Relaxed point defects in TiGeSi10N16 (Pm)

Each is one defect in a periodic cell, named by the atoms that it adds and removes. Nearby atoms may have rearranged, and its site needn't be the most stable one. Unless it was free, the lattice is the bulk crystal's, which may come from another functional.

N in place of one Si atom (Ge4N65Si39Ti4, charge +1), loosely relaxed in r2SCAN:
112
Lattice="3.8685 5.8805 -6.6223 3.8685 -5.8805 -6.6223 -11.6719 0 -6.6357" pbc="T T T"
Ge -3.592 -0.01 -17.327
N -3.784 2.754 -15.459
N -3.473 -0.196 -15.376
N -1.138 -0.091 -15.449
N 3.77 0.007 -15.414
N -6.62 -1.425 -15.235
N -6.611 1.426 -15.239
Ti -5.598 -2.947 -14.852
Ti -5.488 -0.009 -14.884
Ti -5.587 2.934 -14.838
N -2.344 -0.297 -14.689
Si 2.176 -0.004 -14.733
Si -2.409 -2.962 -14.506
Si 5.158 0 -14.369
Si -2.39 2.916 -14.401
N -2.306 -1.365 -13.672
N -2.266 1.573 -13.419
N -5.16 -2.951 -13.008
N -5.163 -0.005 -13.029
N 2.349 0.003 -13.001
N -5.168 2.938 -12.995
Si -5.158 -4.416 -12.108
Si -5.177 -1.473 -12.124
Si 2.37 -1.467 -12.062
Si -5.145 1.462 -12.111
Si 2.368 1.475 -12.06
Si -5.147 4.405 -12.111
Si -2.199 -1.373 -11.822
Si -2.196 1.508 -11.751
Si -2.24 -4.383 -11.748
Si 5.37 -1.474 -11.655
Si 5.375 1.477 -11.659
Si -2.212 4.432 -11.737
N -1.409 -2.881 -11.378
N -6.665 -4.402 -11.279
N -6.67 -1.482 -11.271
N -1.381 0.032 -11.279
N -6.67 1.449 -11.294
N -6.662 4.382 -11.289
N -1.406 2.982 -11.213
N -3.789 -1.453 -11.104
N 6.232 -0.001 -11.087
N -3.83 -4.433 -11.006
N 0.98 -1.458 -11.014
N 3.763 -1.464 -11.014
N -3.797 1.463 -11.045
N 0.986 1.49 -11.002
N 3.766 1.463 -11.017
N -3.811 4.427 -11.023
Ge -7.549 -2.943 -10.664
Ge -7.558 -0.011 -10.697
Ge -7.559 2.912 -10.725
Si 0.144 -2.919 -10.551
Si 0.177 0.016 -10.521
Si 0.173 2.961 -10.504
Si -4.049 -1.471 -9.374
Si -4.13 -4.4 -9.293
Si 3.463 -1.464 -9.305
Si -4.036 1.439 -9.345
Si 3.476 1.463 -9.304
Si -4.054 4.342 -9.323
N -4.908 -2.912 -8.9
N -7.644 -0.052 -8.866
N -4.869 -0.009 -8.872
N -4.876 2.893 -8.883
N -7.669 2.955 -8.892
N -0.112 -2.962 -8.817
N 2.664 -2.937 -8.81
N -0.082 0 -8.801
N 2.666 0.001 -8.808
N 2.685 2.938 -8.799
N -0.069 2.96 -8.779
N -2.56 -4.434 -8.553
N -2.502 -1.478 -8.596
N -2.487 1.469 -8.578
N -2.516 4.407 -8.556
Ti -9.447 -0.001 -8.234
Si -1.707 -2.952 -8.124
Si -1.678 -0.008 -8.132
Si -1.669 2.938 -8.119
Si 1.277 -2.947 -7.757
Si -6.264 -0.007 -7.821
Si 1.29 0 -7.751
Si 1.311 2.945 -7.734
N -6.245 -1.449 -6.856
N -6.272 1.494 -6.876
N 1.352 -4.418 -6.781
N 1.325 -1.476 -6.805
N 1.341 1.469 -6.797
N 1.366 4.425 -6.773
N -1.533 -2.941 -6.392
N -9.038 -0.004 -6.376
N -1.541 -0.001 -6.397
N -1.527 2.946 -6.385
Si -1.517 -1.466 -5.453
Si -1.523 1.471 -5.455
Si 1.481 -1.473 -5.067
Si 1.473 1.46 -5.063
N -5.278 0.036 -4.658
N 2.325 -2.933 -4.575
N 2.311 -0.004 -4.59
N 2.309 2.928 -4.579
N -2.895 -1.45 -4.388
N -0.126 -1.476 -4.416
N -2.91 1.487 -4.402
N -0.134 1.465 -4.415
Si -3.713 0.019 -3.898
Si -0.407 -1.468 -2.707
Si -0.421 1.469 -2.708
N -1.213 -0.001 -2.198
N 1.176 -1.469 -2.028
N 1.162 1.472 -2.03

N in place of one Si atom (Ge4N65Si39Ti4, charge -1), loosely relaxed in r2SCAN:
112
Lattice="3.8685 5.8805 -6.6223 3.8685 -5.8805 -6.6223 -11.6719 0 -6.6357" pbc="T T T"
Ge -3.637 -0.037 -17.242
N -3.564 -0.137 -15.351
N -1.124 -0.138 -15.442
N 3.773 0.009 -15.424
N -6.588 -1.432 -15.263
N -6.571 1.449 -15.301
N -2.361 -0.67 -14.883
Ti -5.564 -2.925 -14.845
Ti -5.418 0.013 -14.848
Ti -5.59 2.951 -14.821
Si 2.173 -0.006 -14.745
Si -2.392 -2.959 -14.491
Si 5.163 0.007 -14.387
Si -2.422 2.93 -14.364
N -2.345 -1.446 -13.631
N -2.388 1.627 -13.389
N -5.187 -2.964 -12.976
N -5.189 -0.018 -12.986
N 2.351 0.002 -13.01
N -5.198 2.936 -12.976
Si -5.189 -4.422 -12.065
Si -5.189 -1.483 -12.101
Si 2.373 -1.466 -12.065
Si -5.133 1.457 -12.095
Si 2.369 1.476 -12.068
Si -5.165 4.4 -12.093
Si -2.227 -1.357 -11.837
Si -2.214 1.541 -11.773
Si -2.267 -4.379 -11.729
Si 5.378 -1.463 -11.674
Si 5.38 1.477 -11.688
Si -2.213 4.431 -11.739
N -1.43 -2.876 -11.353
N -6.684 -1.488 -11.258
N -1.393 0.049 -11.282
N -6.671 1.448 -11.291
N -6.669 4.387 -11.265
N -6.689 -4.424 -11.224
N 6.222 0.008 -11.175
N -1.399 3 -11.182
N -3.803 -1.46 -11.077
N -3.852 -4.442 -10.971
N 0.972 -1.454 -11.032
N 3.766 -1.464 -11.026
N -3.798 1.457 -11.018
N 0.986 1.493 -11.013
N 3.767 1.471 -11.04
N -3.804 4.401 -11.04
Ge -7.548 -0.008 -10.677
Ge -7.544 2.912 -10.693
Ge -7.561 -2.946 -10.641
Si 0.128 -2.913 -10.567
Si 0.159 0.022 -10.542
Si 0.172 2.966 -10.508
Si -4.063 -1.485 -9.354
Si 3.51 -1.454 -9.302
Si -4.031 1.433 -9.329
Si 3.517 1.472 -9.318
Si -4.057 4.342 -9.341
Si -4.179 -4.437 -9.237
N -4.918 -2.918 -8.862
N -7.638 -0.021 -8.853
N -7.65 2.862 -8.875
N -4.847 2.88 -8.864
N -7.679 -2.965 -8.824
N -0.109 -2.958 -8.83
N 2.675 -2.924 -8.823
N -4.86 -0.013 -8.849
N -0.069 -0.001 -8.814
N 2.691 0.013 -8.817
N 2.702 2.945 -8.812
N -0.052 2.955 -8.782
N -2.498 -1.48 -8.59
N -2.469 1.462 -8.574
N -2.501 4.402 -8.571
N -2.56 -4.436 -8.548
Ti -9.43 0.017 -8.215
Si -1.708 -2.958 -8.135
Si -1.666 -0.012 -8.14
Si -1.66 2.938 -8.132
Si 1.285 -2.937 -7.78
Si -6.262 0.009 -7.804
Si 1.31 0.007 -7.771
Si 1.329 2.948 -7.748
N -6.26 1.482 -6.853
N 1.343 -4.407 -6.811
N 1.33 -1.467 -6.824
N -6.236 -1.418 -6.845
N 1.352 1.473 -6.81
N 1.365 4.427 -6.797
N -1.529 -2.939 -6.399
N -9.058 -0.002 -6.352
N -1.529 0.001 -6.402
N -1.52 2.948 -6.393
Si -1.508 -1.464 -5.458
Si -1.515 1.475 -5.46
Si 1.495 -1.469 -5.083
Si 1.491 1.469 -5.071
N 2.33 -2.932 -4.62
N -5.285 0.042 -4.64
N 2.323 0 -4.612
N 2.324 2.937 -4.607
N -0.116 -1.47 -4.427
N -2.887 -1.444 -4.396
N -2.912 1.493 -4.418
N -0.124 1.47 -4.424
Si -3.718 0.023 -3.908
Si -0.387 -1.456 -2.713
Si -0.395 1.482 -2.709
N -1.207 0.011 -2.214
N 1.181 -1.438 -2.038
N 1.179 1.485 -2.036

N in place of one Si atom (Ge4N65Si39Ti4, charge -3), loosely relaxed in r2SCAN:
112
Lattice="3.8685 5.8805 -6.6223 3.8685 -5.8805 -6.6223 -11.6719 0 -6.6357" pbc="T T T"
Ge -3.721 -0.033 -17.28
N -1.044 -0.07 -15.565
N 3.779 0.015 -15.451
N -3.46 -0.053 -15.386
N -6.568 -1.398 -15.314
N -6.529 1.439 -15.349
N -2.316 -0.653 -15.088
Ti -5.619 -2.933 -14.864
Ti -5.308 0.014 -14.896
Si 2.179 0.006 -14.769
Ti -5.572 2.942 -14.837
Si -2.494 -2.681 -14.399
Si 5.167 0.005 -14.416
Si -2.459 2.915 -14.34
N -2.496 1.643 -13.329
N -5.326 -3.02 -13.021
N -3.032 -1.818 -13.026
N -5.163 0.005 -13.007
N 2.348 0.001 -13.027
N -5.215 2.927 -12.984
Si -4.803 -1.53 -12.259
Si -5.217 -4.438 -12.095
Si 2.366 -1.467 -12.078
Si -5.131 1.445 -12.092
Si 2.368 1.469 -12.073
Si -5.189 4.387 -12.097
Si -2.272 -4.352 -11.775
Si -2.232 4.415 -11.757
Si 5.364 -1.47 -11.724
Si -2.267 1.501 -11.73
Si 5.378 1.483 -11.729
Si -2.297 -1.489 -11.582
N -6.568 -1.493 -11.31
N 6.179 0.005 -11.331
N -6.665 1.466 -11.27
N -6.703 4.395 -11.296
N -6.705 -4.451 -11.246
N -1.395 -2.945 -11.191
N -1.42 0.001 -11.245
N -1.409 2.981 -11.185
N 3.758 -1.472 -11.055
N 3.768 1.476 -11.059
N -3.814 4.372 -11.053
N -3.855 -4.377 -11.021
N 0.978 -1.466 -11.03
N 0.973 1.476 -11.036
N -3.841 1.481 -10.94
N -3.841 -1.419 -10.831
Ge -7.488 -2.914 -10.692
Ge -7.465 -0.053 -10.712
Ge -7.545 2.922 -10.668
Si 0.169 -2.938 -10.519
Si 0.144 0.005 -10.548
Si 0.161 2.953 -10.533
Si -4.155 -4.409 -9.293
Si 3.542 -1.448 -9.324
Si 3.557 1.464 -9.331
Si -4.043 4.374 -9.349
Si -4.115 -1.459 -9.189
Si -4.08 1.486 -9.24
N -7.671 -2.96 -8.855
N -7.624 0.006 -8.875
N -7.693 2.945 -8.858
N -4.904 -2.938 -8.757
N -0.073 -2.939 -8.798
N 2.698 -2.924 -8.841
N -0.062 -0.003 -8.814
N 2.702 0.015 -8.841
N -0.044 2.939 -8.805
N 2.721 2.934 -8.83
N -4.847 0.031 -8.711
N -4.852 2.968 -8.728
N -2.533 -4.419 -8.575
N -2.465 1.473 -8.563
N -2.469 4.41 -8.598
N -2.493 -1.471 -8.518
Ti -9.401 0.007 -8.234
Si -1.687 -2.952 -8.134
Si -1.66 0 -8.133
Si -1.65 2.944 -8.147
Si 1.322 -2.927 -7.78
Si 1.33 0.006 -7.787
Si -6.292 0.066 -7.765
Si 1.339 2.935 -7.78
N -6.275 -1.412 -6.851
N -6.273 1.525 -6.867
N 1.34 -4.401 -6.848
N 1.357 -1.459 -6.833
N 1.364 1.469 -6.829
N 1.341 4.411 -6.846
N -1.517 -2.948 -6.395
N -9.057 -0.028 -6.367
N -1.509 0.005 -6.397
N -1.517 2.949 -6.405
Si -1.496 -1.469 -5.463
Si -1.497 1.476 -5.467
Si 1.527 -1.468 -5.089
Si 1.521 1.46 -5.084
N 2.35 -2.937 -4.655
N -5.296 0.031 -4.666
N 2.356 -0.005 -4.631
N 2.327 2.941 -4.645
N -2.891 -1.456 -4.418
N -0.099 -1.469 -4.44
N -2.883 1.477 -4.413
N -0.105 1.469 -4.445
Si -3.734 0.015 -3.939
Si -0.364 -1.464 -2.724
Si -0.382 1.471 -2.732
N -1.202 0 -2.236
N 1.194 -1.447 -2.057
N 1.179 1.441 -2.081

N in place of one Si atom (Ge4N65Si39Ti4, charge -2, atomic moments summing to 0.7 μB), loosely relaxed in r2SCAN:
112
Lattice="3.8685 5.8805 -6.6223 3.8685 -5.8805 -6.6223 -11.6719 0 -6.6357" pbc="T T T"
Ge -3.678 -0.004 -17.419
N -1.11 -0.054 -15.598
N -3.532 -0.014 -15.564
N 3.77 0.012 -15.428
N -6.577 -1.403 -15.293
N -6.541 1.42 -15.319
N -2.362 -0.607 -15.219
Ti -5.618 -2.947 -14.875
Ti -5.356 0 -14.881
Ti -5.556 2.934 -14.854
Si 2.168 0.006 -14.751
Si -2.506 -2.775 -14.375
Si 5.162 0.001 -14.394
Si -2.451 2.914 -14.345
N -2.469 1.625 -13.35
N -5.261 -3.003 -13.05
N -2.962 -1.754 -13.097
N -5.134 0.021 -13.027
N 2.341 0.002 -13.011
N -5.174 2.932 -13.008
Si -4.81 -1.513 -12.26
Si -5.18 -4.428 -12.135
Si 2.362 -1.468 -12.063
Si -5.113 1.463 -12.102
Si 2.364 1.469 -12.057
Si -5.166 4.392 -12.126
Si -2.251 -4.369 -11.759
Si 5.361 -1.477 -11.697
Si -2.249 1.497 -11.741
Si 5.375 1.487 -11.698
Si -2.226 4.412 -11.747
Si -2.271 -1.483 -11.611
N -6.704 4.386 -11.358
N -6.691 -4.409 -11.33
N -6.553 -1.479 -11.345
N -6.656 1.474 -11.296
N -1.39 -2.948 -11.199
N -1.408 0.001 -11.246
N 6.187 0.002 -11.247
N -1.409 2.977 -11.181
N -3.846 -4.383 -11.032
N 0.981 -1.469 -11.006
N 3.757 -1.469 -11.036
N -3.83 1.484 -10.951
N 0.977 1.476 -11.011
N 3.767 1.471 -11.037
N -3.819 4.386 -11.043
N -3.819 -1.428 -10.86
Ge -7.476 -2.895 -10.707
Ge -7.456 -0.044 -10.729
Ge -7.541 2.924 -10.684
Si 0.169 -2.942 -10.503
Si 0.148 0.005 -10.529
Si 0.16 2.951 -10.514
Si -4.154 -4.379 -9.316
Si 3.523 -1.455 -9.31
Si 3.54 1.459 -9.311
Si -4.057 4.366 -9.34
Si -4.105 -1.453 -9.211
Si -4.079 1.485 -9.249
N -7.654 -2.942 -8.873
N -7.611 0.009 -8.893
N -7.694 2.958 -8.871
N -0.082 -2.951 -8.78
N -4.911 -2.925 -8.785
N 2.691 -2.931 -8.822
N -0.069 -0.002 -8.797
N 2.695 0.007 -8.821
N -0.054 2.948 -8.785
N 2.714 2.929 -8.809
N -4.85 0.029 -8.73
N -4.878 2.963 -8.738
N -2.558 -4.424 -8.563
N -2.476 1.477 -8.553
N -2.499 4.414 -8.574
N -2.498 -1.472 -8.518
Ti -9.397 -0.004 -8.266
Si -1.697 -2.954 -8.118
Si -1.667 0 -8.12
Si -1.661 2.945 -8.127
Si 1.313 -2.935 -7.758
Si -6.288 0.044 -7.774
Si 1.319 0.002 -7.767
Si 1.332 2.934 -7.757
N -6.283 1.501 -6.857
N 1.349 -4.411 -6.817
N 1.353 -1.465 -6.814
N -6.271 -1.42 -6.844
N 1.36 1.466 -6.809
N 1.35 4.413 -6.816
N -1.525 -2.949 -6.382
N -9.034 -0.022 -6.395
N -1.517 0.002 -6.385
N -1.524 2.948 -6.388
Si -1.503 1.473 -5.453
Si -1.501 -1.469 -5.448
Si 1.521 -1.47 -5.07
Si 1.514 1.457 -5.067
N -5.289 0.024 -4.654
N 2.351 -2.937 -4.626
N 2.355 -0.006 -4.61
N 2.321 2.938 -4.614
N -2.89 -1.459 -4.395
N -0.103 -1.473 -4.424
N -2.883 1.474 -4.39
N -0.11 1.466 -4.429
Si -3.727 0.01 -3.916
Si -0.374 -1.471 -2.709
Si -0.396 1.463 -2.718
N -1.208 -0.007 -2.216
N 1.17 1.432 -2.064
N 1.194 -1.464 -2.047

N in place of one Ge atom (Ge3N65Si40Ti4, charge +1), loosely relaxed in r2SCAN:
112
Lattice="3.8685 5.8805 -6.6223 3.8685 -5.8805 -6.6223 -11.6719 0 -6.6357" pbc="T T T"
N -3.033 0 -17.018
N -3.514 0.001 -15.775
N -3.836 -2.878 -15.397
N -0.894 0 -15.404
N 3.805 0.001 -15.43
N -3.835 2.881 -15.398
Ti -5.516 0.001 -15.254
Ti -5.656 -2.929 -14.79
Si 2.216 0 -14.758
Ti -5.655 2.93 -14.791
Si -2.404 -2.935 -14.418
Si -2.3 0 -14.42
Si 5.177 0.001 -14.369
Si -2.404 2.936 -14.418
N -2.39 -1.457 -13.487
N -2.391 1.459 -13.487
N -5.213 -0.001 -13.13
N 2.322 -0.001 -13.028
N -5.351 -3.003 -12.906
N -5.351 3.002 -12.907
Si -5.137 -4.47 -12.084
Si 2.336 -1.477 -12.093
Si -5.238 -1.444 -12.135
Si -5.238 1.444 -12.135
Si 2.336 1.476 -12.093
Si -5.136 4.468 -12.084
Si -2.208 -4.41 -11.736
Si -2.253 -1.464 -11.732
Si -2.253 1.464 -11.732
Si -2.208 4.41 -11.736
Si 5.339 -1.409 -11.647
Si 5.339 1.409 -11.646
N -1.419 -2.932 -11.279
N -1.432 0 -11.276
N -1.418 2.931 -11.279
N -6.707 -1.527 -11.211
N -6.707 1.527 -11.21
N -3.859 -1.471 -11.072
N -3.859 1.468 -11.072
N -6.579 -4.708 -10.981
N -3.804 -4.427 -11.025
N 0.946 -1.467 -11.043
N 3.701 -1.513 -11.047
N 6.062 0 -11.012
N 0.946 1.466 -11.043
N 3.701 1.511 -11.047
N -3.802 4.423 -11.025
N -6.574 4.707 -10.977
Ge -7.569 0 -10.666
Ge -7.597 -3.032 -10.59
Ge -7.596 3.033 -10.589
Si 0.162 -2.936 -10.531
Si 0.146 0 -10.535
Si 0.162 2.936 -10.531
Si 3.42 -1.471 -9.35
Si 3.42 1.47 -9.35
Si -4.015 -4.401 -9.303
Si -4.074 -1.47 -9.35
Si -4.074 1.47 -9.35
Si -4.015 4.4 -9.302
N -4.888 -2.949 -8.856
N -4.879 0 -8.853
N -4.888 2.949 -8.856
N -0.07 -2.934 -8.807
N 2.665 -2.95 -8.817
N -7.646 0.001 -8.84
N -0.096 0.001 -8.811
N 2.633 0 -8.842
N -0.07 2.937 -8.807
N 2.665 2.95 -8.817
N 5.01 -1.441 -8.66
N 5.01 1.442 -8.659
N -2.454 -4.402 -8.602
N -2.503 -1.473 -8.619
N -2.503 1.473 -8.619
N -2.454 4.401 -8.602
Ti -9.456 0 -8.278
Si -1.662 -2.927 -8.144
Si -1.693 0 -8.149
Si -1.663 2.927 -8.144
Si -6.272 0.001 -7.809
Si 1.28 0.001 -7.759
Si 1.301 -2.954 -7.743
Si 1.301 2.955 -7.743
N -6.257 -1.473 -6.853
N -6.257 1.474 -6.853
N 1.35 -4.423 -6.785
N 1.347 -1.472 -6.806
N 1.347 1.474 -6.806
N 1.35 4.425 -6.785
N -1.548 -2.935 -6.414
N -9.073 -0.001 -6.399
N -1.547 -0.001 -6.414
N -1.549 2.933 -6.414
Si -1.511 -1.472 -5.472
Si -1.511 1.47 -5.472
Si 1.502 -1.483 -5.072
Si 1.502 1.484 -5.073
N -5.262 0 -4.661
N 2.331 -2.98 -4.6
N 2.312 0 -4.576
N 2.333 2.98 -4.6
N -2.897 -1.475 -4.41
N -0.116 -1.474 -4.436
N -2.896 1.475 -4.41
N -0.116 1.471 -4.437
Si -3.688 0 -3.904
Si -0.419 -1.47 -2.733
Si -0.418 1.469 -2.733
N -1.201 0 -2.215
N 1.171 -1.479 -2.062
N 1.171 1.478 -2.061

N in place of one Ge atom (Ge3N65Si40Ti4, charge -1), loosely relaxed in r2SCAN:
112
Lattice="3.8685 5.8805 -6.6223 3.8685 -5.8805 -6.6223 -11.6719 0 -6.6357" pbc="T T T"
N -2.766 0 -16.986
N -3.426 0 -15.766
N -3.814 -2.887 -15.452
N -3.814 2.89 -15.452
Ti -5.414 -0.002 -15.385
N 3.81 -0.001 -15.429
N -0.802 -0.002 -15.27
Ti -5.611 -2.93 -14.809
Si 2.216 -0.002 -14.758
Ti -5.612 2.928 -14.808
Si -2.417 -2.929 -14.429
Si -2.301 -0.001 -14.42
Si 5.181 -0.001 -14.367
Si -2.418 2.927 -14.429
N -2.389 -1.469 -13.47
N -2.39 1.468 -13.47
N -5.183 -0.002 -13.15
N 2.319 -0.002 -13.026
N -5.289 -2.989 -12.935
N -5.287 2.985 -12.935
Si -5.241 -1.436 -12.16
Si -5.24 1.432 -12.16
Si 2.334 -1.479 -12.087
Si 2.334 1.474 -12.087
Si -5.195 -4.449 -12.041
Si -5.195 4.446 -12.041
Si -2.24 -4.412 -11.732
Si -2.267 -1.471 -11.733
Si -2.267 1.468 -11.732
Si -2.239 4.41 -11.732
Si 5.334 -1.423 -11.639
Si 5.334 1.419 -11.638
N -1.429 -2.938 -11.265
N -6.727 -1.527 -11.256
N -1.442 -0.002 -11.269
N -6.727 1.524 -11.256
N -1.429 2.935 -11.265
N -6.675 -4.65 -11.14
N -3.867 -1.467 -11.064
N -3.867 1.462 -11.064
N 0.934 1.466 -11.05
N -6.673 4.646 -11.137
N -3.815 -4.425 -11.003
N 0.934 -1.469 -11.05
N 3.689 -1.515 -11.042
N 6.032 -0.002 -11.003
N 3.689 1.509 -11.042
N -3.815 4.42 -11.003
Ge -7.594 -3.089 -10.674
Ge -7.572 -0.001 -10.685
Ge -7.594 3.087 -10.674
Si 0.149 -2.939 -10.534
Si 0.135 -0.001 -10.542
Si 0.149 2.936 -10.534
Si -4.012 -4.411 -9.283
Si -4.079 -1.476 -9.346
Si 3.463 -1.472 -9.332
Si -4.079 1.472 -9.346
Si 3.463 1.469 -9.332
Si -4.012 4.408 -9.282
N -7.642 0.001 -8.854
N -4.867 -2.951 -8.825
N -0.059 -2.931 -8.806
N 2.682 -2.949 -8.802
N -4.874 -0.002 -8.838
N -0.09 -0.001 -8.815
N 2.66 -0.002 -8.823
N -4.866 2.948 -8.825
N -0.059 2.929 -8.807
N 2.682 2.945 -8.802
N 5.058 -1.453 -8.693
N 5.059 1.449 -8.693
N -2.427 -4.395 -8.609
N -2.495 -1.473 -8.618
N -2.495 1.469 -8.618
N -2.427 4.392 -8.609
Ti -9.431 -0.001 -8.21
Si -1.69 -0.002 -8.15
Si -1.654 -2.926 -8.144
Si -1.654 2.923 -8.144
Si -6.283 -0.001 -7.805
Si 1.29 -0.001 -7.762
Si 1.311 -2.953 -7.74
Si 1.312 2.951 -7.74
N -6.255 -1.477 -6.852
N -6.255 1.476 -6.852
N 1.342 -4.425 -6.784
N 1.331 -1.471 -6.808
N 1.331 1.469 -6.808
N 1.342 4.423 -6.784
N -1.55 -2.933 -6.411
N -8.997 -0.002 -6.367
N -1.552 -0.002 -6.411
N -1.55 2.929 -6.411
Si -1.515 -1.471 -5.462
Si -1.515 1.467 -5.462
Si 1.489 -1.482 -5.067
Si 1.489 1.478 -5.067
N -5.273 -0.001 -4.66
N 2.289 -2.961 -4.599
N 2.303 -0.002 -4.601
N 2.289 2.957 -4.599
N -2.908 -1.475 -4.413
N -0.131 -1.464 -4.424
N -2.908 1.472 -4.413
N -0.131 1.459 -4.424
Si -3.707 -0.001 -3.908
Si -0.393 -1.469 -2.71
Si -0.392 1.465 -2.71
N -1.198 -0.002 -2.205
N 1.184 -1.466 -2.039
N 1.184 1.463 -2.04

N in place of one Ge atom (Ge3N65Si40Ti4, charge -3), loosely relaxed in r2SCAN:
112
Lattice="3.8685 5.8805 -6.6223 3.8685 -5.8805 -6.6223 -11.6719 0 -6.6357" pbc="T T T"
N -4.2 -0.504 -17.027
N -4.002 -0.117 -15.634
N -1.014 0.022 -15.43
N 3.79 -0.002 -15.43
Ti -5.558 2.954 -14.868
Ti -5.564 -2.934 -14.796
Si 2.143 -0.051 -14.805
Ti -5.686 0.008 -14.803
Si -2.521 -0.013 -14.584
Si -2.407 2.943 -14.466
Si -2.401 -2.966 -14.405
Si 5.163 -0.004 -14.373
N -2.436 -1.445 -13.518
N -2.473 1.447 -13.548
N -5.186 -2.9 -12.961
N 2.329 -0.017 -13.048
N -5.187 3.001 -13.023
N -5.234 0.076 -12.949
Si 2.332 -1.482 -12.105
Si -5.219 -1.418 -12.074
Si 2.388 1.444 -12.097
Si -5.277 1.574 -12.053
Si -5.038 4.435 -12.062
Si -5.235 -4.385 -12.017
Si -2.25 -1.455 -11.788
Si -2.274 1.473 -11.801
Si -2.089 4.423 -11.799
Si -2.219 -4.422 -11.738
Si 5.324 -1.497 -11.645
Si 5.437 1.441 -11.613
N -1.334 2.903 -11.377
N -1.4 -2.924 -11.307
N -1.419 0.016 -11.315
N -6.787 1.651 -11.251
N -6.709 -1.388 -11.238
N -6.569 -4.398 -11.077
N 0.946 -1.47 -11.051
N 3.767 1.45 -11.052
N -3.603 4.47 -11.122
N -3.781 -4.411 -11.035
N 3.692 -1.502 -11.046
N -3.816 -1.444 -11.039
N 6.123 -0.082 -10.985
N -3.843 1.527 -11.035
N 1.002 1.451 -11.031
Ge -7.478 -2.983 -10.683
Ge -7.56 0.12 -10.675
N -5.887 4.191 -10.659
Si 0.145 0.001 -10.56
Ge -7.505 3.358 -10.555
Si 0.158 -2.94 -10.542
Si 0.183 2.922 -10.549
Si -4.359 4.37 -9.559
Si -4.083 -4.432 -9.338
Si -4.05 -1.478 -9.328
Si 3.446 -1.485 -9.328
Si -4.049 1.468 -9.311
Si 3.453 1.476 -9.341
N -7.642 -2.868 -8.853
N 2.633 2.951 -8.855
N -0.073 -2.961 -8.809
N 2.645 -2.961 -8.835
N -4.831 -2.94 -8.819
N -7.648 0.031 -8.841
N -4.848 -0.008 -8.845
N -0.075 -0.015 -8.83
N 2.65 -0.002 -8.841
N -7.656 2.91 -8.78
N -0.095 2.944 -8.83
N -4.799 2.872 -8.688
N -2.55 4.4 -8.652
N -2.485 -4.423 -8.609
N -2.471 -1.482 -8.593
N 4.978 -1.502 -8.599
N -2.457 1.446 -8.625
N 4.986 1.526 -8.632
Ti -9.438 0.007 -8.181
Si -1.728 2.97 -8.183
Si -1.677 -2.967 -8.147
Si -1.664 -0.008 -8.149
Si -6.268 0.004 -7.826
Si 1.295 -0.005 -7.77
Si 1.277 2.95 -7.769
Si 1.304 -2.966 -7.744
N -6.173 -1.469 -6.896
N 1.373 -4.437 -6.768
N 1.339 -1.478 -6.813
N -6.243 1.444 -6.837
N 1.325 1.472 -6.826
N 1.328 4.417 -6.792
N -1.519 -2.955 -6.408
N -1.519 -0.006 -6.409
N -1.544 2.933 -6.43
N -9.077 0.019 -6.342
Si -1.487 -1.481 -5.466
Si -1.486 1.477 -5.471
Si 1.52 -1.475 -5.061
Si 1.528 1.494 -5.075
N -5.167 0.023 -4.71
N 2.342 -2.936 -4.584
N 2.316 0.013 -4.625
N 2.331 2.963 -4.612
N -2.872 -1.479 -4.412
N -0.108 -1.48 -4.428
N -2.861 1.485 -4.4
N -0.103 1.471 -4.431
Si -3.658 0.008 -3.9
Si -0.391 -1.47 -2.711
Si -0.383 1.463 -2.71
N -1.221 -0.003 -2.226
N 1.16 -1.45 -2.025
N 1.167 1.465 -2.007
